Relaxed structures: Fm-3m Pd(111) on P-31m SrSb2O6(10-11)

12 cells of Pd(111) on 2 of SrSb2O6(10-11), with [10-1] along [1-210]; the film is strained by −1.7% and −4.1% in the plane and +3.1% along its normal. The learned potential PET-MAD placed the film on the substrate, for up to three pairs of terminations. DFT then relaxed up to 6 Å on each side of the interface, with the rest of the substrate held and the rest of the film rigid, and the same atoms of each slab alone.

The interface (O72Pd72Sb24Sr12), relaxed in r2SCAN+rVV10:
180
Lattice="5.2861 0 0 0 14.0786 0 0 0 48" pbc="T T F"
O 3.729 3.114 7.442
O 1.086 10.154 7.442
O 4.782 0.345 7.48
O 2.139 7.385 7.48
Sb 5.244 2.027 8.135
Sb 2.601 9.067 8.135
O 0.985 3.767 8.171
O 3.628 10.806 8.171
Sr 0.146 6.207 8.498
Sr 2.789 13.246 8.498
O 1.722 1.429 8.867
O 4.365 8.469 8.867
Sb 2.661 3.19 9.093
Sb 0.018 10.229 9.093
O 3.3 5.043 9.534
O 0.657 12.082 9.534
O 4.269 2.214 9.826
O 1.625 9.253 9.826
O 0.986 6.155 10.851
O 3.629 13.195 10.851
O 1.959 3.378 10.961
O 4.602 10.417 10.961
Sb 2.644 5.191 11.42
Sb 0.001 12.23 11.42
O 3.63 6.897 11.735
O 0.987 13.937 11.735
Sr 0.02 2.183 12.065
Sr 2.663 9.222 12.065
O 4.29 4.482 12.307
O 1.647 11.521 12.307
Sb 0 6.186 12.594
Sb 2.643 13.225 12.594
O 3.294 0.98 13.033
O 0.651 8.02 13.033
O 1.647 5.215 13.162
O 4.29 12.254 13.162
O 0.996 2.102 14.344
O 3.639 9.142 14.344
O 4.636 6.337 14.473
O 1.992 13.377 14.473
Sb 2.643 1.131 14.912
Sb 0 8.171 14.912
O 3.639 2.835 15.2
O 0.996 9.874 15.2
Sr 2.643 5.147 15.492
Sr 0 12.187 15.492
O 4.29 0.42 15.784
O 1.647 7.459 15.784
Sb 0 2.124 16.072
Sb 2.643 9.163 16.072
O 0.651 3.957 16.511
O 3.294 10.997 16.511
O 1.647 1.153 16.64
O 4.29 8.192 16.64
O 3.639 5.08 17.822
O 0.996 12.119 17.822
O 4.636 2.275 17.951
O 1.992 9.314 17.951
Sb 0 4.108 18.39
Sb 2.643 11.148 18.39
O 0.996 5.812 18.677
O 3.639 12.852 18.677
Sr 2.643 1.085 18.97
Sr 0 8.124 18.97
O 1.647 3.397 19.262
O 4.29 10.437 19.262
Sb 2.643 5.101 19.549
Sb 0 12.14 19.549
O 3.294 6.934 19.988
O 0.651 13.974 19.988
O 4.29 4.13 20.118
O 1.647 11.169 20.118
O 3.639 1.017 21.299
O 0.996 8.057 21.299
O 1.992 5.252 21.428
O 4.636 12.291 21.428
Sb 0 0.046 21.868
Sb 2.643 7.086 21.868
O 0.983 1.748 22.136
O 3.639 8.793 22.166
Sr 5.274 4.064 22.462
Sr 2.69 11.116 22.504
O 4.288 6.383 22.746
O 1.641 13.416 22.743
Sb 2.632 1.05 23.006
Sb 0.003 8.086 23.028
O 3.217 2.901 23.432
O 0.681 9.921 23.455
O 4.276 0.073 23.586
O 1.648 7.103 23.588
O 0.896 3.991 24.825
O 1.954 1.184 24.867
O 4.691 8.234 24.915
O 3.75 11.045 24.89
Sb 2.562 3.025 25.316
Sb 0.129 10.054 25.362
O 3.526 4.725 25.627
O 1.109 11.77 25.703
Sr 0.018 14.062 25.845
Sr 2.614 7.006 25.873
O 4.226 2.288 26.113
O 1.803 9.339 26.158
Sb 5.163 4.043 26.572
Sb 2.762 11.103 26.638
O 0.529 5.873 26.909
O 1.547 2.938 27.043
O 3.47 12.923 26.967
O 4.484 9.982 27.114
Pd 0.18 6.122 28.928
Pd 4.192 3.79 28.978
Pd 2.807 6.111 29.026
Pd 4.072 8.449 28.997
Pd 1.435 8.456 29.044
Pd 1.371 13.16 29.029
Pd 4.005 13.152 28.96
Pd 0.135 1.412 29.073
Pd 2.781 1.41 29.052
Pd 1.567 3.736 29.096
Pd 0.029 10.807 29.053
Pd 2.638 10.813 29.151
Pd 0.149 4.587 31.338
Pd 1.463 6.927 31.335
Pd 4.113 6.931 31.272
Pd 0.045 13.958 31.313
Pd 1.415 2.228 31.408
Pd 4.061 2.243 31.358
Pd 2.788 4.58 31.351
Pd 0.1 9.274 31.373
Pd 2.747 9.261 31.387
Pd 1.354 11.624 31.377
Pd 4.014 11.625 31.385
Pd 2.696 13.972 31.353
Pd 4.066 5.419 33.635
Pd 1.384 0.717 33.679
Pd 4.031 0.72 33.66
Pd 0.077 3.075 33.674
Pd 2.725 3.07 33.669
Pd 1.422 5.414 33.662
Pd 2.751 7.75 33.673
Pd 0.105 7.752 33.651
Pd 1.415 10.104 33.675
Pd 4.06 10.104 33.676
Pd 0.068 12.459 33.676
Pd 2.711 12.452 33.663
Pd 0.085 1.555 35.977
Pd 2.728 1.555 35.977
Pd 1.407 3.902 35.977
Pd 4.05 3.902 35.977
Pd 0.085 6.248 35.977
Pd 2.728 6.248 35.977
Pd 1.407 8.595 35.977
Pd 4.05 8.595 35.977
Pd 0.085 10.941 35.977
Pd 2.728 10.941 35.977
Pd 1.407 13.287 35.977
Pd 4.05 13.287 35.977
Pd 0.086 0.005 38.273
Pd 2.729 0.005 38.273
Pd 1.408 2.351 38.273
Pd 4.051 2.351 38.273
Pd 0.086 4.698 38.273
Pd 2.729 4.698 38.273
Pd 1.408 7.044 38.273
Pd 4.051 7.044 38.273
Pd 0.086 9.39 38.273
Pd 2.729 9.39 38.273
Pd 1.408 11.737 38.273
Pd 4.051 11.737 38.273
Pd 1.409 0.793 40.596
Pd 4.052 0.793 40.596
Pd 0.088 3.139 40.596
Pd 2.731 3.139 40.596
Pd 1.409 5.485 40.596
Pd 4.052 5.485 40.596
Pd 0.088 7.832 40.596
Pd 2.731 7.832 40.596
Pd 1.409 10.178 40.596
Pd 4.052 10.178 40.596
Pd 0.088 12.525 40.596
Pd 2.731 12.525 40.596

The strained slab of Fm-3m Pd(111) alone (Pd72), relaxed in r2SCAN+rVV10:
72
Lattice="5.2861 0 0 0 14.0786 0 0 0 25.6" pbc="T T F"
Pd 0.102 1.386 7.011
Pd 2.745 1.386 7.011
Pd 1.423 3.732 7.011
Pd 4.066 3.732 7.011
Pd 0.101 6.079 7.012
Pd 2.744 6.079 7.012
Pd 1.423 8.425 7.012
Pd 4.066 8.425 7.011
Pd 0.102 10.772 7.011
Pd 2.745 10.771 7.011
Pd 1.423 13.118 7.011
Pd 4.066 13.118 7.011
Pd 1.412 2.222 9.329
Pd 4.055 2.222 9.328
Pd 0.092 4.568 9.329
Pd 2.735 4.568 9.329
Pd 1.414 6.915 9.33
Pd 4.057 6.915 9.329
Pd 0.093 9.261 9.328
Pd 2.736 9.261 9.329
Pd 1.414 11.607 9.329
Pd 4.057 11.608 9.328
Pd 0.091 13.954 9.329
Pd 2.734 13.954 9.329
Pd 1.408 0.704 11.638
Pd 4.051 0.704 11.638
Pd 0.086 3.05 11.637
Pd 2.729 3.05 11.638
Pd 1.407 5.397 11.638
Pd 4.051 5.397 11.638
Pd 0.087 7.743 11.638
Pd 2.73 7.743 11.638
Pd 1.409 10.09 11.638
Pd 4.052 10.09 11.637
Pd 0.087 12.436 11.638
Pd 2.73 12.436 11.638
Pd 0.086 1.529 13.945
Pd 2.729 1.529 13.945
Pd 1.407 3.875 13.945
Pd 4.051 3.875 13.945
Pd 0.086 6.222 13.945
Pd 2.729 6.222 13.945
Pd 1.407 8.568 13.945
Pd 4.051 8.568 13.945
Pd 0.086 10.915 13.945
Pd 2.729 10.915 13.945
Pd 1.407 13.261 13.945
Pd 4.051 13.261 13.945
Pd 1.409 2.325 16.24
Pd 4.052 2.325 16.24
Pd 0.087 4.671 16.24
Pd 2.73 4.671 16.24
Pd 1.409 7.018 16.24
Pd 4.052 7.018 16.24
Pd 0.087 9.364 16.24
Pd 2.73 9.364 16.24
Pd 1.409 11.71 16.24
Pd 4.052 11.71 16.24
Pd 0.087 14.057 16.24
Pd 2.73 14.057 16.24
Pd 1.41 0.766 18.563
Pd 4.053 0.766 18.563
Pd 0.088 3.113 18.563
Pd 2.732 3.113 18.563
Pd 1.41 5.459 18.563
Pd 4.053 5.459 18.563
Pd 0.088 7.806 18.563
Pd 2.732 7.806 18.563
Pd 1.41 10.152 18.563
Pd 4.053 10.152 18.563
Pd 0.088 12.498 18.563
Pd 2.732 12.498 18.563
